Relaxed structures from a DFT study of Co on Al's site in NiAl (Pm-3m)

They can include metastable forms and reference structures, such as a clean host or a free molecule. Learned potentials proposed many of the starting structures, and made any amorphous part.

A periodic cell (Al63CoNi64, net moment 2.5 μB), relaxed in r2SCAN:
128
Lattice="11.4544 0 0 0 11.4544 0 0 0 11.4544" pbc="T T T"
Ni 0.001 0.001 0.001
Ni 2.863 0.001 0.001
Ni 5.724 0.003 0.003
Ni 8.594 0.003 0.003
Ni 0.001 2.863 0.001
Ni 2.863 2.863 0.001
Ni 5.724 2.86 0.003
Ni 8.594 2.86 0.003
Ni 0.003 5.724 0.003
Ni 2.86 5.724 0.003
Ni 0.003 8.594 0.003
Ni 2.86 8.594 0.003
Co 1.432 1.432 1.432
Al 4.278 1.432 1.432
Al 7.159 1.432 1.432
Al 10.04 1.432 1.432
Al 1.432 4.278 1.432
Al 4.298 4.298 1.432
Al 7.159 4.294 1.432
Al 10.02 4.298 1.432
Al 1.432 7.159 1.432
Al 4.294 7.159 1.432
Al 7.159 7.159 1.432
Al 10.024 7.159 1.432
Al 1.432 10.04 1.432
Al 4.298 10.02 1.432
Al 7.159 10.024 1.432
Al 10.02 10.02 1.432
Ni 0.001 0.001 2.863
Ni 2.863 0.001 2.863
Ni 5.724 0.003 2.86
Ni 8.594 0.003 2.86
Ni 0.001 2.863 2.863
Ni 2.863 2.863 2.863
Ni 5.724 2.86 2.86
Ni 8.594 2.86 2.86
Ni 0.003 5.724 2.86
Ni 2.86 5.724 2.86
Ni 5.727 5.727 2.865
Ni 8.591 5.727 2.865
Ni 0.003 8.594 2.86
Ni 2.86 8.594 2.86
Ni 5.727 8.591 2.865
Ni 8.591 8.591 2.865
Al 1.432 1.432 4.278
Al 4.298 1.432 4.298
Al 7.159 1.432 4.294
Al 10.02 1.432 4.298
Al 1.432 4.298 4.298
Al 4.291 4.291 4.291
Al 7.159 4.293 4.293
Al 10.028 4.291 4.291
Al 1.432 7.159 4.294
Al 4.293 7.159 4.293
Al 7.159 7.159 4.296
Al 10.025 7.159 4.293
Al 1.432 10.02 4.298
Al 4.291 10.028 4.291
Al 7.159 10.025 4.293
Al 10.028 10.028 4.291
Ni 0.003 0.003 5.724
Ni 2.86 0.003 5.724
Ni 0.003 2.86 5.724
Ni 2.86 2.86 5.724
Ni 5.727 2.865 5.727
Ni 8.591 2.865 5.727
Ni 2.865 5.727 5.727
Ni 5.725 5.725 5.725
Ni 8.593 5.725 5.725
Ni 11.453 5.727 5.727
Ni 2.865 8.591 5.727
Ni 5.725 8.593 5.725
Ni 8.593 8.593 5.725
Ni 11.453 8.591 5.727
Ni 5.727 11.453 5.727
Ni 8.591 11.453 5.727
Al 1.432 1.432 7.159
Al 4.294 1.432 7.159
Al 7.159 1.432 7.159
Al 10.024 1.432 7.159
Al 1.432 4.294 7.159
Al 4.293 4.293 7.159
Al 7.159 4.296 7.159
Al 10.025 4.293 7.159
Al 1.432 7.159 7.159
Al 4.296 7.159 7.159
Al 7.159 7.159 7.159
Al 10.022 7.159 7.159
Al 1.432 10.024 7.159
Al 4.293 10.025 7.159
Al 7.159 10.022 7.159
Al 10.025 10.025 7.159
Ni 0.003 0.003 8.594
Ni 2.86 0.003 8.594
Ni 0.003 2.86 8.594
Ni 2.86 2.86 8.594
Ni 5.727 2.865 8.591
Ni 8.591 2.865 8.591
Ni 2.865 5.727 8.591
Ni 5.725 5.725 8.593
Ni 8.593 5.725 8.593
Ni 11.453 5.727 8.591
Ni 2.865 8.591 8.591
Ni 5.725 8.593 8.593
Ni 8.593 8.593 8.593
Ni 11.453 8.591 8.591
Ni 5.727 11.453 8.591
Ni 8.591 11.453 8.591
Al 1.432 1.432 10.04
Al 4.298 1.432 10.02
Al 7.159 1.432 10.024
Al 10.02 1.432 10.02
Al 1.432 4.298 10.02
Al 4.291 4.291 10.028
Al 7.159 4.293 10.025
Al 10.028 4.291 10.028
Al 1.432 7.159 10.024
Al 4.293 7.159 10.025
Al 7.159 7.159 10.022
Al 10.025 7.159 10.025
Al 1.432 10.02 10.02
Al 4.291 10.028 10.028
Al 7.159 10.025 10.025
Al 10.028 10.028 10.028
Ni 5.727 5.727 11.453
Ni 8.591 5.727 11.453
Ni 5.727 8.591 11.453
Ni 8.591 8.591 11.453

A periodic cell (Al63CoNi64, net moment 1.8 μB), relaxed in RPBE:
128
Lattice="11.6656 0 0 0 11.6656 0 0 0 11.6656" pbc="T T T"
Ni 5.83 0.008 0.008
Ni 8.752 0.008 0.008
Ni 5.83 2.908 0.008
Ni 8.752 2.908 0.008
Ni 0.008 5.83 0.008
Ni 2.908 5.83 0.008
Ni 5.834 5.834 0
Ni 8.748 5.834 0
Ni 5.834 8.748 0
Ni 8.748 8.748 0
Ni 0.008 8.752 0.008
Ni 2.908 8.752 0.008
Co 1.458 1.458 1.458
Al 4.31 1.458 1.458
Al 7.291 1.458 1.458
Al 10.272 1.458 1.458
Al 1.458 4.31 1.458
Al 4.376 4.376 1.458
Al 7.291 4.373 1.458
Al 10.206 4.376 1.458
Al 1.458 7.291 1.458
Al 4.373 7.291 1.458
Al 7.291 7.291 1.458
Al 10.209 7.291 1.458
Al 4.376 10.206 1.458
Al 7.291 10.209 1.458
Al 10.206 10.206 1.458
Al 1.458 10.272 1.458
Ni 5.83 0.008 2.908
Ni 8.752 0.008 2.908
Ni 2.93 2.93 2.93
Ni 5.83 2.908 2.908
Ni 8.752 2.908 2.908
Ni 11.652 2.93 2.93
Ni 0.008 5.83 2.908
Ni 2.908 5.83 2.908
Ni 5.834 5.834 2.917
Ni 8.748 5.834 2.917
Ni 5.834 8.748 2.917
Ni 8.748 8.748 2.917
Ni 0.008 8.752 2.908
Ni 2.908 8.752 2.908
Ni 2.93 11.652 2.93
Ni 11.652 11.652 2.93
Al 1.458 1.458 4.31
Al 4.376 1.458 4.376
Al 7.291 1.458 4.373
Al 10.206 1.458 4.376
Al 1.458 4.376 4.376
Al 4.373 4.373 4.373
Al 7.291 4.37 4.37
Al 10.209 4.373 4.373
Al 1.458 7.291 4.373
Al 4.37 7.291 4.37
Al 7.291 7.291 4.378
Al 10.212 7.291 4.37
Al 1.458 10.206 4.376
Al 4.373 10.209 4.373
Al 7.291 10.212 4.37
Al 10.209 10.209 4.373
Ni 0.008 0.008 5.83
Ni 2.908 0.008 5.83
Ni 5.834 0 5.834
Ni 8.748 0 5.834
Ni 0.008 2.908 5.83
Ni 2.908 2.908 5.83
Ni 5.834 2.917 5.834
Ni 8.748 2.917 5.834
Ni 0 5.834 5.834
Ni 2.917 5.834 5.834
Ni 5.829 5.829 5.829
Ni 8.753 5.829 5.829
Ni 0 8.748 5.834
Ni 2.917 8.748 5.834
Ni 5.829 8.753 5.829
Ni 8.753 8.753 5.829
Al 1.458 1.458 7.291
Al 4.373 1.458 7.291
Al 7.291 1.458 7.291
Al 10.209 1.458 7.291
Al 1.458 4.373 7.291
Al 4.37 4.37 7.291
Al 7.291 4.378 7.291
Al 10.212 4.37 7.291
Al 1.458 7.291 7.291
Al 4.378 7.291 7.291
Al 7.291 7.291 7.291
Al 10.204 7.291 7.291
Al 1.458 10.209 7.291
Al 4.37 10.212 7.291
Al 7.291 10.204 7.291
Al 10.212 10.212 7.291
Ni 5.834 0 8.748
Ni 8.748 0 8.748
Ni 5.834 2.917 8.748
Ni 8.748 2.917 8.748
Ni 0 5.834 8.748
Ni 2.917 5.834 8.748
Ni 0 8.748 8.748
Ni 2.917 8.748 8.748
Ni 0.008 0.008 8.752
Ni 2.908 0.008 8.752
Ni 0.008 2.908 8.752
Ni 2.908 2.908 8.752
Ni 5.829 5.829 8.753
Ni 8.753 5.829 8.753
Ni 5.829 8.753 8.753
Ni 8.753 8.753 8.753
Al 4.376 1.458 10.206
Al 7.291 1.458 10.209
Al 10.206 1.458 10.206
Al 1.458 4.376 10.206
Al 4.373 4.373 10.209
Al 7.291 4.37 10.212
Al 10.209 4.373 10.209
Al 1.458 7.291 10.209
Al 4.37 7.291 10.212
Al 7.291 7.291 10.204
Al 10.212 7.291 10.212
Al 1.458 10.206 10.206
Al 4.373 10.209 10.209
Al 7.291 10.212 10.212
Al 10.209 10.209 10.209
Al 1.458 1.458 10.272
Ni 2.93 2.93 11.652
Ni 11.652 2.93 11.652
Ni 2.93 11.652 11.652
Ni 11.652 11.652 11.652

A periodic cell (Al63CoNi64, net moment 1.5 μB), relaxed in PBEsol:
128
Lattice="11.4477 0 0 0 11.4477 0 0 0 11.4477" pbc="T T T"
Ni 5.721 0.009 0.009
Ni 8.589 0.009 0.009
Ni 5.721 2.853 0.009
Ni 8.589 2.853 0.009
Ni 0.009 5.721 0.009
Ni 2.853 5.721 0.009
Ni 5.724 5.724 -0.001
Ni 8.585 5.724 -0.001
Ni 0.009 8.589 0.009
Ni 2.853 8.589 0.009
Ni 5.724 8.585 -0.001
Ni 8.585 8.585 -0.001
Co 1.431 1.431 1.431
Al 4.23 1.431 1.431
Al 7.155 1.431 1.431
Al 10.079 1.431 1.431
Al 1.431 4.23 1.431
Al 4.294 4.294 1.431
Al 7.155 4.291 1.431
Al 10.015 4.294 1.431
Al 1.431 7.155 1.431
Al 4.291 7.155 1.431
Al 7.155 7.155 1.431
Al 10.018 7.155 1.431
Al 4.294 10.015 1.431
Al 7.155 10.018 1.431
Al 10.015 10.015 1.431
Al 1.431 10.079 1.431
Ni 5.721 0.009 2.853
Ni 8.589 0.009 2.853
Ni 2.867 2.867 2.867
Ni 5.721 2.853 2.853
Ni 8.589 2.853 2.853
Ni 11.442 2.867 2.867
Ni 0.009 5.721 2.853
Ni 2.853 5.721 2.853
Ni 5.724 5.724 2.863
Ni 8.585 5.724 2.863
Ni 0.009 8.589 2.853
Ni 2.853 8.589 2.853
Ni 5.724 8.585 2.863
Ni 8.585 8.585 2.863
Ni 2.867 11.442 2.867
Ni 11.442 11.442 2.867
Al 1.431 1.431 4.23
Al 4.294 1.431 4.294
Al 7.155 1.431 4.291
Al 10.015 1.431 4.294
Al 1.431 4.294 4.294
Al 4.289 4.289 4.289
Al 7.155 4.288 4.288
Al 10.021 4.289 4.289
Al 1.431 7.155 4.291
Al 4.288 7.155 4.288
Al 7.155 7.155 4.296
Al 10.022 7.155 4.288
Al 1.431 10.015 4.294
Al 4.289 10.021 4.289
Al 7.155 10.022 4.288
Al 10.021 10.021 4.289
Ni 0.009 0.009 5.721
Ni 2.853 0.009 5.721
Ni 5.724 -0.001 5.724
Ni 8.585 -0.001 5.724
Ni 0.009 2.853 5.721
Ni 2.853 2.853 5.721
Ni 5.724 2.863 5.724
Ni 8.585 2.863 5.724
Ni -0.001 5.724 5.724
Ni 2.863 5.724 5.724
Ni 5.719 5.719 5.719
Ni 8.59 5.719 5.719
Ni -0.001 8.585 5.724
Ni 2.863 8.585 5.724
Ni 5.719 8.59 5.719
Ni 8.59 8.59 5.719
Al 1.431 1.431 7.155
Al 4.291 1.431 7.155
Al 7.155 1.431 7.155
Al 10.018 1.431 7.155
Al 1.431 4.291 7.155
Al 4.288 4.288 7.155
Al 7.155 4.296 7.155
Al 10.022 4.288 7.155
Al 1.431 7.155 7.155
Al 4.296 7.155 7.155
Al 7.155 7.155 7.155
Al 10.014 7.155 7.155
Al 1.431 10.018 7.155
Al 4.288 10.022 7.155
Al 7.155 10.014 7.155
Al 10.022 10.022 7.155
Ni 0.009 0.009 8.589
Ni 2.853 0.009 8.589
Ni 5.724 -0.001 8.585
Ni 8.585 -0.001 8.585
Ni 0.009 2.853 8.589
Ni 2.853 2.853 8.589
Ni 5.724 2.863 8.585
Ni 8.585 2.863 8.585
Ni -0.001 5.724 8.585
Ni 2.863 5.724 8.585
Ni 5.719 5.719 8.59
Ni 8.59 5.719 8.59
Ni -0.001 8.585 8.585
Ni 2.863 8.585 8.585
Ni 5.719 8.59 8.59
Ni 8.59 8.59 8.59
Al 4.294 1.431 10.015
Al 7.155 1.431 10.018
Al 10.015 1.431 10.015
Al 1.431 4.294 10.015
Al 4.289 4.289 10.021
Al 7.155 4.288 10.022
Al 10.021 4.289 10.021
Al 1.431 7.155 10.018
Al 4.288 7.155 10.022
Al 7.155 7.155 10.014
Al 10.022 7.155 10.022
Al 1.431 10.015 10.015
Al 4.289 10.021 10.021
Al 7.155 10.022 10.022
Al 10.021 10.021 10.021
Al 1.431 1.431 10.079
Ni 2.867 2.867 11.442
Ni 11.442 2.867 11.442
Ni 2.867 11.442 11.442
Ni 11.442 11.442 11.442
